Relaxed structures from a DFT study of the Σ65 (810)[001] symmetric tilt grain boundary in fcc Rh

They can include metastable forms and reference structures, such as a clean host or a free molecule. Learned potentials proposed many of the starting structures, and made any amorphous part.

The cleaved cell (Rh110, net moment 1.5 μB), relaxed in r2SCAN:
110
Lattice="3.8006 0 0 1.9003 15.3208 0 0 0 39.4681" pbc="T T F"
Rh 2.852 12.387 6.789
Rh 4.752 14.221 6.987
Rh 0.951 0.786 7.212
Rh 2.852 2.674 7.446
Rh 0.951 4.508 7.683
Rh 4.752 8.413 8.154
Rh 2.852 10.235 8.34
Rh 4.752 12.058 8.5
Rh 2.852 14.006 8.783
Rh 2.852 0.56 9.029
Rh 0.951 2.441 9.24
Rh 2.852 4.398 9.437
Rh 0.951 6.257 9.653
Rh 2.852 8.095 9.901
Rh 4.752 10.015 10.187
Rh 2.852 11.901 10.428
Rh 4.752 13.75 10.656
Rh 0.951 0.32 10.883
Rh 2.852 2.222 11.108
Rh 0.951 4.119 11.313
Rh 2.852 6.004 11.552
Rh 4.752 7.897 11.803
Rh 2.852 9.774 12.076
Rh 4.752 11.632 12.329
Rh 2.852 13.496 12.556
Rh 2.852 0.073 12.754
Rh 0.951 1.973 12.976
Rh 2.852 3.88 13.197
Rh 0.951 5.792 13.431
Rh 2.852 7.681 13.708
Rh 4.752 9.547 14.002
Rh 2.852 11.398 14.245
Rh 4.752 13.263 14.45
Rh 2.852 15.14 14.643
Rh 2.852 1.721 14.827
Rh 0.951 3.641 15.022
Rh 2.852 5.572 15.303
Rh 0.951 7.477 15.602
Rh 2.852 9.346 15.936
Rh 4.752 11.17 16.208
Rh 2.852 13 16.389
Rh 4.752 14.87 16.514
Rh 0.951 1.492 16.659
Rh 2.852 3.422 16.859
Rh 0.951 5.309 17.122
Rh 2.852 7.233 17.459
Rh 4.752 9.122 17.92
Rh 2.852 10.913 18.262
Rh 4.752 12.792 18.354
Rh 2.852 14.676 18.418
Rh 2.852 1.242 18.46
Rh 0.951 3.217 18.651
Rh 2.852 5.125 18.991
Rh 0.951 6.898 19.161
Rh 2.852 8.765 20.043
Rh 0.951 1.177 20.323
Rh 2.852 2.971 20.318
Rh 4.752 10.705 20.339
Rh 2.852 12.665 20.323
Rh 4.752 14.609 20.322
Rh 0.951 7.037 21.469
Rh 2.852 5.179 21.62
Rh 0.951 3.26 21.973
Rh 2.852 1.255 22.179
Rh 2.852 14.69 22.231
Rh 2.852 10.895 22.346
Rh 4.752 12.796 22.284
Rh 4.752 9.156 22.811
Rh 2.852 7.266 23.188
Rh 0.951 5.359 23.488
Rh 2.852 3.453 23.761
Rh 0.951 1.522 23.973
Rh 4.752 14.894 24.127
Rh 2.852 13.03 24.25
Rh 4.752 11.214 24.462
Rh 2.852 9.377 24.721
Rh 0.951 7.497 25.041
Rh 2.852 5.584 25.33
Rh 0.951 3.664 25.599
Rh 2.852 1.756 25.807
Rh 2.852 15.172 25.989
Rh 4.752 13.301 26.208
Rh 2.852 11.452 26.39
Rh 4.752 9.583 26.637
Rh 2.852 7.697 26.926
Rh 0.951 5.811 27.185
Rh 2.852 3.913 27.449
Rh 0.951 1.999 27.686
Rh 2.852 0.11 27.892
Rh 2.852 13.558 28.111
Rh 4.752 11.684 28.317
Rh 2.852 9.815 28.558
Rh 4.752 7.946 28.799
Rh 2.852 6.052 29.07
Rh 0.951 4.16 29.324
Rh 2.852 2.266 29.571
Rh 0.951 0.372 29.789
Rh 4.752 13.795 30.008
Rh 2.852 11.919 30.235
Rh 4.752 10.065 30.438
Rh 2.852 8.169 30.669
Rh 0.951 6.243 30.959
Rh 2.852 4.394 31.167
Rh 0.951 2.487 31.359
Rh 2.852 0.583 31.59
Rh 2.852 14.024 31.817
Rh 4.752 12.142 32.05
Rh 2.852 10.253 32.26
Rh 4.752 8.397 32.475
Rh 2.852 6.571 32.679
